Relaxed crystal structures

NbAl12 (Im-3), relaxed in r2SCAN:
{"group": "Im-3", "cell": {"a": 7.625}, "sites": [["Nb", "2a", 0, 0, 0], ["Al", "24g", 0, 0.1888, 0.3074]]}

NbMn4Al8 (I4/mmm), relaxed in r2SCAN:
{"group": "I4/mmm", "cell": {"a": 8.598, "c": 5.122}, "sites": [["Nb", "2a", 0, 0, 0], ["Mn", "8f", 0.25, 0.25, 0.25], ["Al", "8i", 0.3319, 0, 0], ["Al", "8j", 0.2826, 0.5, 0]]}

NbFe4Al8 (I4/mmm), relaxed in r2SCAN:
{"group": "I4/mmm", "cell": {"a": 8.524, "c": 4.933}, "sites": [["Nb", "2a", 0, 0, 0], ["Fe", "8f", 0.25, 0.25, 0.25], ["Al", "8i", 0.333, 0, 0], ["Al", "8j", 0.2863, 0.5, 0]]}

NbCr4Al8 (I4/mmm), relaxed in r2SCAN:
{"group": "I4/mmm", "cell": {"a": 8.804, "c": 5.039}, "sites": [["Nb", "2a", 0, 0, 0], ["Cr", "8f", 0.25, 0.25, 0.25], ["Al", "8i", 0.3437, 0, 0], ["Al", "8j", 0.2892, 0.5, 0]]}

NbMn4Al8 (I4/mmm), relaxed in PBEsol:
{"group": "I4/mmm", "cell": {"a": 8.543, "c": 4.839}, "sites": [["Nb", "2a", 0, 0, 0], ["Mn", "8f", 0.25, 0.25, 0.25], ["Al", "8i", 0.3336, 0, 0], ["Al", "8j", 0.2873, 0.5, 0]]}

NbMn3Al8 (Pmmm), no spin, relaxed in r2SCAN:
{"group": "Pmmm", "cell": {"a": 2.956, "b": 3.086, "c": 18.107}, "sites": [["Nb", "1a", 0, 0, 0], ["Mn", "1c", 0, 0, 0.5], ["Mn", "2t", 0.5, 0.5, 0.2635], ["Al", "2q", 0, 0, 0.196], ["Al", "2q", 0, 0, 0.3375], ["Al", "2t", 0.5, 0.5, 0.1039], ["Al", "2t", 0.5, 0.5, 0.428]]}

NbMn3Al9 (P63/mmc), relaxed in r2SCAN:
{"group": "P6_3/mmc", "cell": {"a": 7.683, "c": 7.767}, "sites": [["Nb", "2a", 0, 0, 0], ["Mn", "6h", 0.1222, 0.2444, 0.25], ["Al", "6h", 0.4582, 0.9164, 0.25], ["Al", "12k", 0.2062, 0.4124, 0.938]]}

NbFe4Al7 (P4/mmm), relaxed in r2SCAN:
{"group": "P4/mmm", "cell": {"a": 3.857, "c": 11.018}, "sites": [["Nb", "1a", 0, 0, 0], ["Al", "1c", 0.5, 0.5, 0], ["Al", "4i", 0, 0.5, 0.1936], ["Fe", "2g", 0, 0, 0.3435], ["Fe", "2h", 0.5, 0.5, 0.3491], ["Al", "2e", 0, 0.5, 0.5]]}

NbCr4Al7 (P4/mmm), relaxed in r2SCAN:
{"group": "P4/mmm", "cell": {"a": 4.058, "c": 10.895}, "sites": [["Nb", "1a", 0, 0, 0], ["Al", "1c", 0.5, 0.5, 0], ["Al", "4i", 0, 0.5, 0.1846], ["Cr", "2g", 0, 0, 0.3409], ["Cr", "2h", 0.5, 0.5, 0.3489], ["Al", "2e", 0, 0.5, 0.5]]}

Nb6Fe7Al16 (Fm-3m), relaxed in r2SCAN:
{"group": "Fm-3m", "cell": {"a": 11.862}, "sites": [["Nb", "24e", 0.2014, 0, 0], ["Fe", "4b", 0.5, 0.5, 0.5], ["Fe", "24d", 0, 0.25, 0.25], ["Al", "32f", 0.1616, 0.1616, 0.1616], ["Al", "32f", 0.3817, 0.3817, 0.3817]]}
